Relaxed structures from a DFT study of the aqueous cleavage of the Ge-H bond of Ge(SiH3)2F-H (a cluster model of SiGe) by HF2⁻; 3 further explicit waters

They can include metastable forms and fragments. Learned potentials proposed many of the starting structures.

The reactants' complex (3 F, 1 Ge, 14 H, 3 O and 2 Si atoms, charge -1, singlet), relaxed in B3LYP-D4 in a continuum of water:
23
pbc="F F F"
F -1.093 -3.376 -2.162
Ge -0.775 -2.164 -0.777
Si 1.171 -3.104 0.245
Si -0.568 -0.111 -1.987
H -2.097 -2.36 -0.012
F -2.181 0.617 1.797
F -0.34 -0.601 1.08
O 0.849 3.228 -0.019
O -1.842 3.196 0.76
O 1.831 0.905 1.051
H 2.284 -2.124 0.185
H 0.901 -3.448 1.664
H 1.589 -4.338 -0.473
H -0.881 -0.332 -3.424
H -1.497 0.91 -1.445
H 0.825 0.39 -1.879
H -1.362 0.064 1.479
H 1.251 2.405 0.359
H 1.316 3.956 0.417
H -0.896 3.208 0.491
H -1.981 2.302 1.127
H 2.456 0.464 0.456
H 1.039 0.312 1.067

The products' complex (3 F, 1 Ge, 14 H, 3 O and 2 Si atoms, charge -1, singlet), relaxed in B3LYP-D4 in a continuum of water:
23
pbc="F F F"
F -1.835 2.247 -0.054
Ge -0.597 1.31 0.881
Si 1.535 2.396 0.92
Si -1.305 -0.951 1.227
H 1.076 0.122 3.517
F -1.286 2.033 2.486
F 0.033 0.661 -1.019
O 1.843 -1.271 -1.293
O -1.738 -0.341 -2.722
O -0.153 -2.692 -2.724
H 1.582 3.379 -0.192
H 2.592 1.374 0.719
H 1.767 3.096 2.208
H -1.837 -1.137 2.6
H -2.368 -1.264 0.238
H -0.153 -1.86 1.015
H 1.214 -0.522 -1.152
H 1.521 -0.298 3.063
H 1.972 -1.65 -0.411
H -2.559 -0.467 -2.223
H -1.119 0.087 -2.081
H 0.6 -2.306 -2.226
H -0.787 -1.945 -2.777

An intermediate (3 F, 1 Ge, 14 H, 3 O and 2 Si atoms, charge -1, singlet), relaxed in B3LYP-D4 in a continuum of water:
23
pbc="F F F"
F -2.609 2.828 -1.123
Ge -1.859 1.23 -0.473
Si 0.401 1.952 -0.16
Si -2.412 -0.241 -2.274
H -2.72 1.117 0.797
F -0.348 -0.721 3.007
F 1.929 -0.712 3.182
O 1.24 -1.864 -0.812
O -1.022 -0.943 0.431
O 3.166 -0.85 0.844
H 0.496 3.42 -0.38
H 1.284 1.268 -1.138
H 0.867 1.639 1.213
H -1.194 -0.966 -2.717
H -3.432 -1.231 -1.842
H -2.951 0.532 -3.423
H 0.782 -0.714 3.099
H 1.297 -1.402 -1.662
H 1.969 -1.479 -0.261
H -0.21 -1.296 -0.01
H -0.788 -0.859 1.386
H 3.395 0.057 0.591
H 2.719 -0.765 1.724

An intermediate (3 F, 1 Ge, 14 H, 3 O and 2 Si atoms, charge -1, singlet), relaxed in B3LYP-D4 in a continuum of water:
23
pbc="F F F"
F -0.4 1.041 2.123
Ge 0.183 -0.899 0.92
Si 0.252 -1.75 3.149
Si 1.892 0.582 0.155
H -1.209 -0.737 0.289
F 0.661 -2.471 -0.037
F -1.696 2.494 0.911
O -0.16 0.633 -3.026
O 0.541 -2.048 -2.756
O -2.284 1.48 -1.518
H -1.079 -1.611 3.791
H 1.252 -0.988 3.939
H 0.638 -3.186 3.152
H 2.734 -0.067 -0.883
H 1.292 1.815 -0.411
H 2.758 0.953 1.304
H -1.087 1.814 1.487
H -0.894 0.967 -2.451
H 0.561 1.268 -2.909
H 0.594 -2.235 -1.797
H 0.301 -1.095 -2.81
H -2.071 1.868 -0.638
H -2.779 2.171 -1.984
